Relaxed structures: amorphous SiO2/HfO2 with an oxide layer of 75% Ra and 25% Ce

Each slab has the added oxide between SiO2 below and HfO2 above. Learned potentials melted, quenched and relaxed it. DFT then relaxed only its middle, for up to 12 steps.

A slab (Ce2Hf24O106Ra6Si24), relaxed in r2SCAN:
162
Lattice="10.5 0 0 0 10.5 0 0 0 30" pbc="T T F"
O 4.816 9.271 5.267
O 5.303 1.534 5.393
O 2.946 6.941 5.49
O 7.318 10.379 5.478
O 1.127 8.597 5.581
O 5.71 4.229 5.694
Si 5.718 0.02 5.841
O 1.994 0.681 5.91
O 5.503 6.865 5.975
Si 4.252 7.87 5.983
O 0.053 6.23 6.057
O 3.381 3.003 6.241
O 7.854 5.862 6.193
Si 1.434 7.113 6.176
O 9.991 10.393 6.184
Si 5.011 2.874 6.275
O 0.699 2.908 6.351
Si 1.025 9.971 6.41
Si 8.499 0.38 6.49
O 8.59 2.023 6.468
Si 6.28 5.552 6.481
Si 2.096 2.129 6.667
Si 9.253 5.872 7.025
Si 9.8 2.844 7.198
O 3.852 8.416 7.45
O 5.594 0.103 7.464
O 9.397 4.352 7.564
O 5.571 2.79 7.82
O 1.685 7.072 7.795
O 1.512 9.627 7.94
O 8.112 10.235 7.933
O 6.005 5.307 8.082
O 2.183 1.842 8.271
O 9.069 6.907 8.289
Si 2.499 8.381 8.331
O 10.091 1.973 8.534
Si 6.66 10.375 8.646
Si 5.738 3.947 8.959
Si 0.974 1.908 9.334
O 6.298 9.039 9.485
O 4.274 4.042 9.701
O 6.919 1.03 9.796
Si 9.108 7.318 9.85
O 2.881 8.405 9.872
O 8.918 8.932 9.983
O 0.922 3.337 10.094
O 6.774 3.781 10.21
O 1.05 0.675 10.356
O 10.44 6.762 10.59
Si 7.396 8.725 10.643
O 7.688 7.098 10.762
Si 3.788 3.891 11.226
Si 7.494 0.959 11.322
Si 3.295 8.397 11.462
O 9.037 1.466 11.603
O 2.89 2.542 11.588
Si 1.538 3.528 11.555
O 2.492 4.858 11.599
Si 1.252 10.382 11.722
O 7.297 9.896 11.788
Si 6.618 3.671 11.865
Si 0.577 7.41 11.947
O 4.746 8.041 11.916
O 0.31 9.058 11.865
O 2.764 9.895 12.005
O 2.182 7.361 12.116
O 6.65 2.032 12.227
O 5.042 4.096 12.203
O 0.358 3.308 12.624
O 7.495 4.558 12.803
Si 9.977 1.928 12.867
O 0.665 0.774 12.979
O 10.322 6.972 13.279
Ra 5.35 6.415 13.896
O 9.193 2.174 14.221
Ce 10.454 9.032 14.465
O 8.604 9.908 14.519
Ra 9.009 5.174 14.902
Hf 7.523 1.206 15.09
O 6.158 10.305 15.346
O 1.771 7.962 15.965
O 0.652 10.327 15.968
Ra 3.7 10.29 16.025
O 3.973 6.074 16.05
O 6.974 7.079 16.113
O 7.039 2.833 16.158
O 0.797 4.903 16.186
O 9.667 7.997 16.209
Ce 7.61 8.942 16.639
O 3.492 2.259 16.716
Hf 2.202 6.072 16.782
O 8.196 0.7 16.86
Ra 0.764 2.348 17.039
Hf 0.692 8.893 17.475
Hf 7.432 2.257 18.056
O 1.928 10.303 18.245
Hf 4.128 2.833 18.413
O 8.961 3.483 18.426
O 2.921 4.749 18.442
Ra 5.342 6.453 18.356
O 1.65 7.283 18.43
O 6.167 8.986 18.395
O 5.582 1.214 18.63
O 6.019 3.826 18.665
O 9.437 8.789 18.66
O 9.209 1.02 19.101
Ra 9.454 6.022 19.196
O 2.442 2.229 19.348
O 3.755 9.071 19.921
Hf 5.626 10.146 19.938
Hf 2.308 0.35 20.125
O 0.499 3.87 20.127
Hf 9.558 2.601 20.295
Hf 9.448 9.94 20.271
Hf 2.399 4.444 20.43
Hf 2.311 7.683 20.353
O 7.522 2.491 20.468
O 0.929 9.172 20.514
O 4.24 3.647 20.567
O 7.328 5.577 20.745
Hf 6.198 3.922 20.759
O 0.966 6.201 20.846
O 3.7 6.216 20.77
O 7.496 10.136 20.753
O 4.146 0.821 20.871
O 0.412 1.065 20.86
O 2.32 2.415 22.445
O 5.816 2.411 22.446
O 9.32 2.41 22.451
O 2.322 7.665 22.453
O 5.817 7.661 22.456
O 9.317 7.661 22.455
O 2.314 5.138 22.647
O 5.816 5.137 22.647
O 9.32 5.134 22.646
O 5.818 10.384 22.645
O 9.317 10.385 22.642
O 2.316 10.389 22.65
Hf 0.566 1.001 22.932
Hf 4.069 0.999 22.933
Hf 7.567 1 22.932
Hf 0.567 6.249 22.94
Hf 4.066 6.251 22.94
Hf 7.569 6.251 22.938
Hf 2.317 3.662 24.032
Hf 5.815 3.663 24.03
Hf 9.318 3.664 24.033
Hf 2.317 8.915 24.037
Hf 5.818 8.913 24.037
Hf 9.318 8.917 24.034
O 0.575 2.369 24.405
O 4.069 2.369 24.404
O 7.56 2.372 24.402
O 0.573 7.621 24.409
O 4.067 7.618 24.415
O 7.569 7.621 24.411
O 0.565 4.809 24.465
O 4.063 4.809 24.461
O 7.569 4.811 24.458
O 0.563 10.062 24.459
O 4.069 10.058 24.458
O 7.568 10.062 24.458

A slab (Ce2Hf24O106Ra6Si24), relaxed in r2SCAN:
162
Lattice="10.5 0 0 0 10.5 0 0 0 30" pbc="T T F"
O 3.835 1.949 5.286
O 5.42 7.312 5.284
O 7.179 9.641 5.446
O 4.566 9.791 5.368
O 4.214 4.76 5.532
O 2.009 0.063 5.719
O 2.869 7.014 5.823
O 0.617 8.298 5.776
O 9.753 10.49 5.777
Si 3.579 0.453 5.929
O 0.619 5.64 5.912
Si 5.799 8.831 5.851
Si 4.319 6.324 6.028
O 7.817 1.751 6.135
Si 3.627 3.347 6.131
Si 8.202 0.136 6.258
O 2.006 3.444 6.309
Si 0.658 9.84 6.274
O 9.778 3.491 6.42
Si 1.352 7.005 6.372
Si 0.667 4.243 6.742
Si 8.435 2.931 7.12
O 5.976 8.555 7.444
O 3.978 0.544 7.507
O 4.425 3.103 7.527
O 7.401 4.099 7.642
O 4.625 6.351 7.63
O 0.725 9.852 7.883
O 8.092 10.269 7.852
O 1.272 7.04 8.005
O 0.771 4.534 8.34
Si 4.677 1.736 8.366
O 8.822 2.155 8.486
Si 5.634 7.336 8.457
O 6.238 1.427 8.69
Si 7.788 0.97 8.901
O 6.863 6.361 8.906
Si 7.196 4.776 9.134
Si 1.031 5.93 9.162
O 2.617 8.821 9.341
Si 1.268 9.718 9.366
O 3.907 1.922 9.779
O 5.042 8 9.79
O 5.937 4.116 9.935
O 1.613 0.668 9.998
O 10.281 6.495 10.045
O 8.46 4.453 10.15
O 2.324 5.748 10.13
O 0.191 9.064 10.343
O 7.876 0.423 10.377
Si 3.756 8.672 10.469
O 8.271 8.306 10.723
Si 2.963 1.069 10.786
Si 9.82 7.819 10.881
O 3.898 10.185 11.033
Si 7.718 9.673 11.4
Si 5.626 4.291 11.527
Si 3.035 6.078 11.563
O 4.525 5.461 11.681
O 3.263 7.707 11.679
Si 8.534 4.139 11.771
O 6.263 9.54 12.005
O 8.651 2.54 12.132
O 2.853 1.615 12.259
O 5.222 2.991 12.325
O 7.056 4.76 12.252
O 10.02 7.637 12.456
O 8.667 10.285 12.606
O 9.658 4.859 12.657
Ce 5.261 0.873 12.813
O 2.134 5.63 12.795
Si 8.601 1.346 13.287
Hf 0.383 6.168 13.675
O 7.177 1.496 14.048
O 9.91 1.144 14.194
O 1.102 8.04 14.409
O 4.566 0.134 14.466
Ra 1.659 2.544 14.519
Ce 9.802 9.155 14.565
Ra 7.09 5.312 15.023
O 9.428 6.732 15.077
Ra 3.522 8.218 15.157
O 0.909 5.058 15.291
O 7.996 9.062 15.666
O 4.799 5.672 16.073
O 2.854 0.172 16.604
O 8.928 4.115 16.744
Hf 10.137 5.697 16.72
Ra 5.634 0.851 16.787
O 0.327 1.909 16.774
O 10.369 9.406 16.805
Hf 1.262 0.326 17.646
Si 4.439 5.845 17.625
O 8.585 6.734 17.622
Hf 8.609 8.648 17.554
O 3.666 7.322 17.748
Hf 9.321 2.553 17.94
O 3.294 4.781 18.226
O 0.762 6.187 18.306
O 7.091 9.715 18.371
O 5.713 5.708 18.629
O 9.969 0.789 18.926
O 7.537 1.967 18.944
O 1.869 1.808 19.043
O 1.713 9.146 19.035
Hf 2.218 7.169 19.212
O 4.66 1.903 19.256
O 9.988 3.436 19.5
Hf 3.149 3.301 19.556
O 9.272 8.825 19.624
Hf 8.192 0.148 19.856
Ra 9.263 5.92 20.44
O 3.843 6.903 20.428
Ra 4.47 9.568 20.46
Hf 0.478 2.018 20.64
Hf 6.076 2.512 20.569
Hf 5.516 5.853 20.667
Hf 0.417 9.371 20.715
O 4.572 3.938 20.801
O 1.77 3.599 21.033
O 1.247 7.541 21.032
O 6.693 0.597 21.119
O 7.088 4.148 21.077
O 6.828 7.262 21.125
O 1.718 0.388 21.18
O 9.574 0.481 21.295
O 0.376 2.199 22.8
O 5.622 2.215 22.799
O 0.38 5.702 22.801
O 5.625 5.705 22.799
O 0.373 9.208 22.794
O 5.624 9.202 22.792
O 2.901 2.209 22.998
O 8.15 2.208 22.994
O 2.903 5.706 22.995
O 8.155 5.703 22.988
O 2.901 9.207 22.987
O 8.147 9.204 22.998
Hf 1.785 0.456 23.281
Hf 7.038 0.457 23.28
Hf 1.788 3.957 23.286
Hf 7.034 3.957 23.284
Hf 1.788 7.457 23.278
Hf 7.037 7.452 23.28
Hf 4.372 2.208 24.385
Hf 9.622 2.204 24.382
Hf 4.373 5.707 24.384
Hf 9.621 5.703 24.381
Hf 4.371 9.206 24.375
Hf 9.624 9.204 24.38
O 5.664 0.458 24.747
O 0.415 7.459 24.748
O 0.415 0.452 24.754
O 3.224 0.455 24.806
O 8.475 0.457 24.808
O 0.414 3.952 24.756
O 3.224 3.96 24.815
O 5.665 3.96 24.759
O 8.473 3.957 24.81
O 8.475 7.45 24.808
O 3.224 7.46 24.805
O 5.665 7.457 24.751

A slab (Ce2Hf24O106Ra6Si24), relaxed in r2SCAN:
162
Lattice="10.5 0 0 0 10.5 0 0 0 30" pbc="T T F"
O 3.696 0.195 5.284
O 1.957 2.213 5.322
O 0.95 10.071 5.371
O 6.264 9.827 5.484
Si 2.177 0.62 5.744
O 9.173 5.46 5.748
O 7.103 7.134 5.658
O 8.821 9.131 5.667
O 6.562 4.452 5.752
O 1.336 4.87 5.838
O 0.394 7.495 5.999
Si 5.102 0.3 6.141
O 3.919 3.954 6.097
Si 7.304 8.705 6.112
Si 2.313 3.588 6.188
Si 7.601 5.665 6.195
Si 10.387 9.056 6.155
O 5.554 1.892 6.261
Si 0.138 5.901 6.349
Si 5.445 3.518 6.555
O 2.238 0.575 7.353
O 4.855 10.169 7.625
O 2.057 3.175 7.736
O 6.982 8.707 7.726
O 10.259 9.547 7.698
O 7.612 5.646 7.817
O 0.058 5.784 7.963
O 5.776 3.847 8.145
Si 1.889 1.726 8.42
O 4.657 7.613 8.53
Si 5.565 8.991 8.491
O 0.335 1.472 8.817
Si 6.919 4.729 8.949
O 1.876 7.471 8.909
Si 10.296 10.442 9.026
O 8.683 0.106 9.219
Si 0.598 6.471 9.375
Si 3.335 7.799 9.558
O 2.819 1.467 9.708
O 6.252 9.323 9.933
O 7.653 3.746 10.034
O 6.536 5.969 9.984
O 3.535 9.405 9.989
O 9.712 7.008 10.077
O 0.567 9.572 10.128
Si 7.521 10.317 10.232
O 1.328 5.569 10.522
O 6.807 1.194 10.602
Si 3.21 0.302 10.744
O 3.498 6.949 10.915
Ce 7.89 6.991 11.252
O 8.154 9.554 11.521
O 4.37 1.056 11.633
Si 2.592 5.725 11.577
O 10.151 0.754 11.694
Si 7.568 3.696 11.686
O 3.462 4.383 11.71
Si 0.573 9.91 11.734
O 2.132 0.029 11.925
Si 5.93 1.358 11.939
O 1.007 3.067 11.954
O 8.79 2.82 12.223
O 6.212 2.914 12.31
O 7.718 5.168 12.331
Si 10.26 2.208 12.396
O 0.281 8.779 12.762
O 6.34 0.203 13.017
Ce 2.867 2.845 13.14
O 2.174 6.197 13.085
Si 7.636 9.667 13.09
O 7.409 8.118 13.395
O 0.025 1.871 13.973
O 8.605 10.449 14.09
Ra 2.775 9.159 14.442
O 3.238 1.478 14.611
O 3.082 4.269 14.715
Si 2.497 5.802 14.711
Si 9.857 0.702 14.873
O 3.646 6.781 15.281
O 0.357 10.048 15.338
O 1.098 5.862 15.497
Ra 9.761 7.644 15.476
O 9.283 1.292 16.223
Ra 5.725 5.011 16.347
O 4.23 10.202 16.468
Ra 6.8 0.696 16.673
Hf 3.32 1.383 16.776
O 1.379 1.496 17.083
O 4.559 2.885 17.147
O 7.479 3.369 17.321
O 1.23 8.838 17.389
Hf 0.019 0.057 17.523
O 8.739 9.285 17.57
Ra 0.742 4.08 17.711
Ra 4.429 8.032 18.035
O 6.863 6.801 18.662
O 3.416 1.386 18.847
O 2.397 6.503 18.833
O 9.546 1.609 18.858
O 4.764 5.1 18.927
O 6.398 1.568 19.076
Hf 8.012 2.99 19.126
O 9.938 7.249 19.157
Hf 8.101 8.297 19.246
Hf 4.795 3.033 19.275
Hf 1.318 8.141 19.285
O 9.065 4.606 19.425
O 6.281 9.36 19.371
O 0.381 9.991 19.506
O 2.91 9.25 20.006
O 6.494 3.851 20.273
O 1.02 4.641 20.319
Hf 6.269 5.816 20.381
O 3.399 3.589 20.507
Hf 2.872 5.481 20.549
Hf 6.562 0.337 20.65
Hf 2.876 0.603 20.591
Hf 9.844 0.699 20.68
Hf 9.993 5.834 20.668
O 8.402 9.728 20.688
O 8.044 6.838 21.049
O 4.73 1.306 21.113
O 8.108 1.762 21.114
O 4.609 6.694 21.085
O 1.152 1.513 21.153
O 1.176 7.068 21.158
O 2.881 0.415 22.78
O 6.386 0.415 22.781
O 9.884 0.414 22.782
O 2.889 5.665 22.781
O 6.39 5.665 22.777
O 9.886 5.664 22.779
O 2.89 2.942 22.981
O 6.391 2.943 22.978
O 9.889 2.943 22.979
O 2.889 8.194 22.975
O 6.387 8.193 22.972
O 9.889 8.192 22.975
Hf 1.138 1.831 23.266
Hf 4.641 1.832 23.265
Hf 8.139 1.83 23.267
Hf 1.139 7.081 23.262
Hf 4.638 7.081 23.26
Hf 8.138 7.081 23.26
Hf 2.89 4.416 24.367
Hf 6.391 4.42 24.365
Hf 9.889 4.416 24.367
Hf 2.887 9.668 24.365
Hf 6.387 9.665 24.364
Hf 9.887 9.667 24.365
O 1.136 0.462 24.739
O 4.635 0.463 24.737
O 8.137 0.463 24.742
O 1.139 5.712 24.735
O 4.641 5.713 24.734
O 8.138 5.716 24.738
O 1.138 3.27 24.795
O 4.642 3.273 24.791
O 8.14 3.273 24.792
O 1.137 8.521 24.787
O 4.638 8.521 24.788
O 8.136 8.522 24.784

A slab (Ce2Hf24O106Ra6Si24), relaxed in r2SCAN:
162
Lattice="10.5 0 0 0 10.5 0 0 0 30" pbc="T T F"
O 8.274 3.358 5.186
O 6.327 1.685 5.267
O 5.627 4.313 5.501
O 10.084 5.055 5.595
O 4.597 10.316 5.627
O 1.891 0.118 5.726
Si 6.782 3.162 5.757
O 0.167 2.249 5.9
Si 9.652 3.538 6.041
O 1.067 7.062 6.048
O 9.786 10.264 6.026
O 9.02 7.674 6.067
O 7.184 9.766 6.129
Si 5.993 0.391 6.195
O 3.303 5.57 6.342
O 3.271 8.268 6.267
Si 3.222 9.884 6.347
Si 0.534 0.724 6.429
Si 10.114 6.482 6.405
Si 8.67 9.215 6.557
Si 4.653 4.762 6.766
Si 2.508 6.942 6.759
O 6.888 3.154 7.386
O 4.352 3.371 7.603
O 9.363 3.619 7.625
O 5.704 0.952 7.718
O 5.41 5.811 7.732
O 3.261 10.345 7.899
O 9.987 6.098 7.997
O 0.81 0.624 8.059
Si 5.638 2.513 8.192
O 8.748 9.251 8.179
O 2.224 7.022 8.352
Si 9.175 4.836 8.663
O 6.569 7.898 8.677
Si 2.168 0.381 8.948
O 7.698 5.417 8.927
Si 6.348 6.304 8.932
O 2.618 2 9.214
Si 7.681 8.903 9.346
O 1.658 4.651 9.591
O 5.731 2.251 9.765
Si 1.815 6.306 9.753
O 7.021 10.244 9.909
Si 2.684 3.392 10.032
O 4.074 4.233 10.128
O 9.532 4.18 10.152
O 0.56 7.159 10.342
O 5.679 6.177 10.405
O 1.884 10.251 10.383
O 8.48 8.015 10.483
Si 6.675 1.188 10.628
O 8.03 2.079 10.599
O 0.019 1.661 10.71
O 3.002 6.496 10.868
Si 9.374 2.789 11.059
Si 4.326 5.517 11.108
Si 9.939 7.949 11.26
Si 0.687 0.333 11.359
O 2.511 2.923 11.571
O 10.274 9.53 11.556
O 6.084 0.936 12.052
O 9.308 3.134 12.649
O 4.599 5.32 12.639
Ra 7.488 5.754 12.607
O 9.813 7.135 12.613
O 1.273 0.885 12.771
Si 2.164 2.283 12.981
O 1.356 3.464 13.738
Ra 1.562 6.349 13.828
O 3.279 1.713 13.99
Ra 5.905 1.986 14.232
Hf 10.096 3.111 14.661
O 9.192 5.049 14.832
O 6.5 4.682 14.918
O 0.16 1.296 15.486
O 2.049 9.034 15.462
Ce 2.173 0.639 15.703
O 8.256 2.928 15.741
Si 7.891 4.549 15.697
O 4.773 8.444 16.093
O 0.619 3.768 16.306
O 6.138 0.149 16.439
O 2.041 6.308 16.637
O 3.785 1.959 16.733
O 7.42 8.23 16.724
Si 6.053 9.058 16.845
Hf 2.985 8.101 17.02
Ra 4.733 4.543 17.093
O 7.709 5.227 17.18
Hf 0.886 4.953 17.748
O 3.091 10.12 17.703
Ra 8.884 1.454 17.811
Hf 4.84 0.803 17.913
O 4.339 6.911 18.09
O 10.166 6.582 18.197
O 6.18 2.261 18.434
Ce 7.993 6.991 18.391
O 5.812 9.351 18.526
O 9.932 3.902 18.941
O 2.421 4.347 18.928
O 2.168 8.007 19.124
O 9.242 8.725 19.358
O 5.846 4.444 19.758
Hf 4.003 7.373 19.936
Hf 0.402 7.562 19.864
O 4.823 0.79 20.046
O 10.224 0.887 20.015
O 6.073 7.317 20.133
Hf 6.027 2.457 20.395
O 8.337 5.948 20.477
O 7.378 0.714 20.612
Ra 2.232 0.618 20.704
O 0.741 5.798 20.729
Hf 6.047 9.596 20.677
Hf 9.627 4.34 20.781
Hf 2.537 4.425 20.904
Hf 9.221 10.068 20.947
Hf 6.421 5.584 21.139
O 3.969 5.871 21.131
O 4.239 8.872 21.307
O 4.097 3.116 21.351
O 0.84 3.315 21.435
O 7.675 3.509 21.381
O 0.477 8.863 21.39
O 7.66 8.753 21.505
O 2.443 4.692 23.057
O 5.944 4.697 23.058
O 9.435 4.697 23.059
O 2.443 9.941 23.052
O 5.944 9.945 23.054
O 9.434 9.945 23.053
O 2.446 2.166 23.248
O 2.445 7.415 23.25
O 5.948 2.168 23.253
O 9.445 2.17 23.251
O 5.946 7.418 23.254
O 9.444 7.418 23.252
Hf 0.696 3.281 23.54
Hf 4.196 3.281 23.539
Hf 7.695 3.286 23.542
Hf 0.696 8.53 23.535
Hf 4.197 8.53 23.537
Hf 7.695 8.535 23.539
Hf 2.446 0.694 24.635
Hf 5.947 0.695 24.639
Hf 9.444 0.696 24.638
Hf 2.446 5.945 24.64
Hf 5.946 5.946 24.643
Hf 9.444 5.947 24.643
O 0.694 4.651 25.011
O 4.196 4.65 25.013
O 7.693 4.652 25.021
O 0.693 9.9 25.005
O 4.195 9.9 25.008
O 7.694 9.902 25.015
O 0.697 1.841 25.064
O 4.195 1.841 25.065
O 7.697 1.843 25.066
O 0.696 7.093 25.065
O 4.195 7.093 25.067
O 7.697 7.094 25.068

A slab (Ce2Hf24O106Ra6Si24), relaxed in r2SCAN:
162
Lattice="10.5 0 0 0 10.5 0 0 0 30" pbc="T T F"
O 10.432 10.447 5.144
O 2.629 0.649 5.245
O 0.204 5.222 5.242
O 7.85 9.579 5.267
O 0.784 2.546 5.422
O 2.8 4.302 5.361
O 8.093 5.905 5.433
O 5.471 4.987 5.473
O 6.049 7.687 5.626
O 9.876 7.841 5.595
O 5.212 10.276 5.641
Si 1.084 0.961 5.725
Si 1.238 4.073 5.823
Si 9.383 9.387 5.837
Si 6.55 6.152 5.94
Si 9.622 6.257 5.942
O 4.524 2.376 5.957
Si 6.425 9.243 6.025
Si 4.026 0.804 6.113
Si 4.257 4.004 6.057
O 1.032 0.646 7.313
O 1.184 4.244 7.435
O 9.28 9.691 7.442
O 6.723 6.075 7.534
O 3.598 0.367 7.646
O 4.113 4.438 7.614
O 9.85 6.064 7.561
O 6.734 9.429 7.627
Si 2.177 0.593 8.435
Si 8.024 10.09 8.39
O 7.815 1.216 8.481
Si 0.467 5.274 8.455
O 5.628 2.714 8.76
O 7.94 3.892 8.791
Si 7.284 5.405 8.91
Si 4.809 4.108 9.024
O 1.632 6.251 8.958
O 3.97 7.116 9.184
Si 7.167 2.502 9.259
O 1.91 9.709 9.282
O 2.346 1.804 9.537
O 8.114 6.603 9.564
O 5.909 5.103 9.703
O 10.326 4.676 9.794
Si 2.979 6.048 9.821
Ce 5.271 8.682 9.823
O 7.942 9.217 9.777
O 3.5 4.479 9.874
O 10.246 8.164 9.98
O 5.606 0.129 10.439
Si 8.708 7.866 10.388
Si 0.724 9.395 10.38
O 10.382 0.298 10.474
O 7.027 2.261 10.85
Si 2.761 2.135 11.116
O 4.333 2.09 11.335
Si 10.04 4.392 11.368
O 2.731 6.232 11.423
Si 5.786 1.324 11.524
O 10.193 2.778 11.456
O 5.509 7.767 11.47
O 2.299 3.502 11.798
O 8.564 4.91 11.822
O 1.349 9.008 11.805
Si 10.487 1.217 11.852
O 8.431 7.556 11.926
O 1.843 1.015 12.008
Si 2.193 5 12.408
O 0.566 5.165 12.377
O 3.717 9.341 12.818
Si 8.069 6.202 12.851
Si 2.22 9.89 12.882
O 6.112 1.106 13.031
O 9.668 0.757 13.058
O 6.473 6.081 13.178
Ce 4.518 7.17 13.42
O 3.019 5.302 13.737
Ra 8.115 2.756 13.842
O 8.901 6.086 14.178
O 1.595 10.165 14.272
O 1.256 3.041 15.198
O 5.011 7.629 15.378
Ra 5.731 0.016 15.478
Ra 0.637 5.699 15.638
O 2.251 7.871 15.563
O 6.356 2.712 15.918
Ra 3.711 3.264 15.924
O 7.955 9.495 15.994
O 9.05 3.37 16.213
Hf 1.434 9.621 16.238
O 10.371 0.407 16.271
Ra 7.566 6.872 16.49
O 3.158 0.166 16.654
Hf 0.258 2.4 16.727
Hf 3.666 7.431 17.011
O 3.27 5.596 17.084
Hf 7.56 2.856 17.46
O 10.494 8.575 17.524
Hf 8.83 10.098 17.632
O 0.868 4.071 17.836
O 6.904 0.881 17.892
O 7.205 4.749 18.089
O 9.247 1.704 18.224
O 2.427 8.738 18.159
O 1.389 1.383 18.258
O 5.159 7.298 18.362
O 7.766 8.552 18.475
Hf 3.124 0.317 18.695
O 4.262 1.988 18.852
O 9.522 5.877 19.211
O 4.826 9.918 19.313
Hf 0.779 8.528 19.446
Ra 4.425 4.742 19.564
O 9.935 10.09 19.587
Hf 5.978 1.207 19.653
O 6.895 2.97 19.746
Hf 0.62 4.791 19.667
Hf 6.253 8.363 19.668
Hf 0.106 1.537 19.809
Hf 8.05 4.761 19.934
O 9.611 3.4 20.139
O 1.603 6.633 20.079
O 1.72 3.097 20.322
O 1.861 10.167 20.26
O 7.166 6.568 20.442
O 7.139 10.22 20.369
O 5.658 8.405 21.724
O 0.37 1.294 21.927
O 0.454 4.983 21.913
O 5.632 5.051 21.923
O 0.41 8.345 21.9
O 2.924 8.41 22.009
O 5.736 1.445 22.066
O 3.002 4.948 22.069
O 2.941 1.292 22.155
Hf 2.101 3.156 22.296
Hf 1.895 6.611 22.315
Hf 6.928 10.105 22.302
O 8.196 4.649 22.358
Hf 1.813 10.107 22.379
Hf 7.137 6.475 22.486
O 8.172 8.501 22.529
O 8.247 1.017 22.954
Hf 7.048 2.954 23.444
Hf 4.411 8.383 23.424
Hf 9.775 4.835 23.542
Hf 4.531 5.084 23.578
Hf 9.833 8.176 23.58
Hf 4.463 1.197 23.676
Hf 10.008 1.497 23.675
O 3.687 3.161 23.747
O 0.772 3.16 23.822
O 0.581 6.587 23.884
O 3.268 6.701 23.913
O 5.76 6.913 23.86
O 5.706 9.92 23.872
O 8.641 6.527 24.003
O 3.157 10.044 23.985
O 0.18 10.071 24.028
O 8.859 3.107 24.384
O 6.219 4.44 24.364
O 5.989 1.887 24.684

A slab (Ce2Hf24O106Ra6Si24), relaxed in r2SCAN:
162
Lattice="10.5 0 0 0 10.5 0 0 0 30" pbc="T T F"
O 8.019 7.15 5.29
O 6.321 9.27 5.396
O 5.318 6.712 5.542
O 8.17 0.663 5.746
O 4.869 4.063 5.683
O 5.598 1.404 5.918
O 0.346 6.641 5.938
Si 6.573 7.713 5.868
O 3.066 2.214 6.096
Si 6.651 0.181 6.183
O 2.818 5.676 6.189
O 0.367 1.914 6.334
Si 4.449 5.534 6.283
Si 9.285 6.987 6.329
Si 4.62 2.615 6.415
O 8.524 3.012 6.515
Si 9.27 1.555 6.611
O 1.88 10.378 6.661
Si 1.857 1.486 6.893
Si 1.638 6.504 6.939
O 9.398 8.479 6.981
O 8.886 5.684 7.211
O 2.342 7.92 7.259
O 6.735 7.722 7.488
Si 8.494 4.187 7.628
O 6.513 10.289 7.781
O 9.37 0.597 7.934
O 4.791 5.529 7.878
Si 1.972 9.331 7.894
O 4.869 2.918 8.017
Si 9.541 9.507 8.237
O 7.057 4.287 8.328
O 1.124 5.967 8.406
O 2.27 1.735 8.481
Si 6.81 8.898 8.598
O 9.59 3.572 8.655
Si 5.484 4.293 8.672
O 0.569 9.319 8.73
O 3.149 9.835 8.886
O 8.339 9.067 9.259
Si 2.924 0.767 9.655
O 5.883 8.519 9.855
O 2.658 4.604 10.019
Si 1.392 5.626 9.955
O 5.269 4.434 10.23
Si 9.788 3.539 10.261
O 4.28 1.295 10.395
O 0.125 2.185 10.382
O 0.12 4.896 10.63
O 1.828 6.959 10.777
O 1.933 0.496 10.899
Si 3.898 4.587 11.043
O 8.499 3.349 11.184
Si 5.515 8.623 11.461
Si 0.675 1.292 11.585
O 3.892 8.471 11.616
Si 4.668 1.878 11.867
O 6.194 2.364 11.892
O 3.785 3.331 12.041
O 3.917 5.878 11.975
Si 2.921 7.174 11.982
O 6.203 9.958 12.043
O 10.204 0.126 12.119
O 8.708 7.12 12.312
O 6.185 7.416 12.349
Ce 8.445 9.281 12.279
Si 7.413 3.356 12.41
O 6.952 4.925 12.405
O 1.249 2.26 12.738
Si 7.389 6.401 12.941
O 4.106 1.208 13.214
O 2.343 7.295 13.434
O 7.835 2.821 13.843
Ra 2.088 9.841 13.757
O 8.249 9.5 14.173
Ce 2.612 2.949 14.274
O 7.371 6.372 14.536
Ra 6.163 0.649 14.848
Ra 4.66 6.716 15.171
O 1.601 1.591 15.252
O 4.129 9.372 15.649
O 4.602 3.246 15.65
Ra 8.093 4.296 16.124
O 2.18 4.322 16.194
O 1.338 9.629 16.228
Ra 9.185 8.117 16.492
O 10.333 5.599 16.759
Hf 0.716 0.951 17.078
O 0.021 2.986 17.104
Si 0.805 4.408 17.162
O 6.162 7.227 17.186
Hf 3.044 9.131 17.244
O 9.405 0.329 17.26
Hf 3.795 3.564 17.4
O 2.837 7.2 17.388
O 2.587 2.001 17.639
O 1.746 10.245 18.556
O 1.554 4.571 18.686
O 4.423 5.035 18.744
O 7.472 5.026 18.702
O 4.81 2.471 18.794
O 4.33 10.055 18.758
Hf 6.354 6.736 18.993
O 8.278 7.731 19.015
Hf 2.741 6.443 19.308
Ra 8.014 1.039 19.45
Hf 3.209 1.233 19.39
O 4.39 7.46 19.705
O 1.14 1.586 19.984
O 1.484 7.872 19.96
O 9.73 3.332 20.391
Hf 1.112 9.707 20.41
Hf 4.924 3.869 20.485
Hf 8.107 4.456 20.5
O 6.688 3.008 20.598
Hf 1.224 3.528 20.565
Hf 4.869 9.26 20.619
O 6.565 8.117 20.718
O 3.19 2.766 20.757
O 9.649 9.759 20.78
Hf 8.539 7.981 20.913
O 6.091 0.221 21.049
O 2.649 5.294 21.002
O 6.221 5.484 21.024
O 2.961 10.364 21.036
O 9.386 6.067 21.052
O 1.024 4.177 22.676
O 4.519 4.179 22.679
O 8.028 4.181 22.678
O 1.019 9.428 22.671
O 4.529 9.429 22.672
O 8.023 9.431 22.671
O 1.028 1.456 22.859
O 4.522 1.457 22.864
O 8.025 1.456 22.865
O 1.025 6.703 22.869
O 4.524 6.705 22.866
O 8.022 6.705 22.867
Hf 2.774 0.339 23.15
Hf 6.273 0.34 23.153
Hf 9.775 0.337 23.151
Hf 2.773 5.586 23.161
Hf 6.272 5.589 23.158
Hf 9.773 5.586 23.161
Hf 1.026 2.921 24.257
Hf 4.523 2.922 24.259
Hf 8.027 2.922 24.258
Hf 1.024 8.172 24.256
Hf 4.525 8.174 24.255
Hf 8.024 8.176 24.256
O 2.769 4.212 24.635
O 6.274 4.215 24.629
O 9.778 4.215 24.636
O 2.771 9.463 24.618
O 6.276 9.468 24.627
O 9.773 9.466 24.626
O 2.773 1.769 24.684
O 6.273 1.775 24.68
O 9.777 1.772 24.678
O 2.776 7.023 24.687
O 6.272 7.026 24.684
O 9.772 7.025 24.684
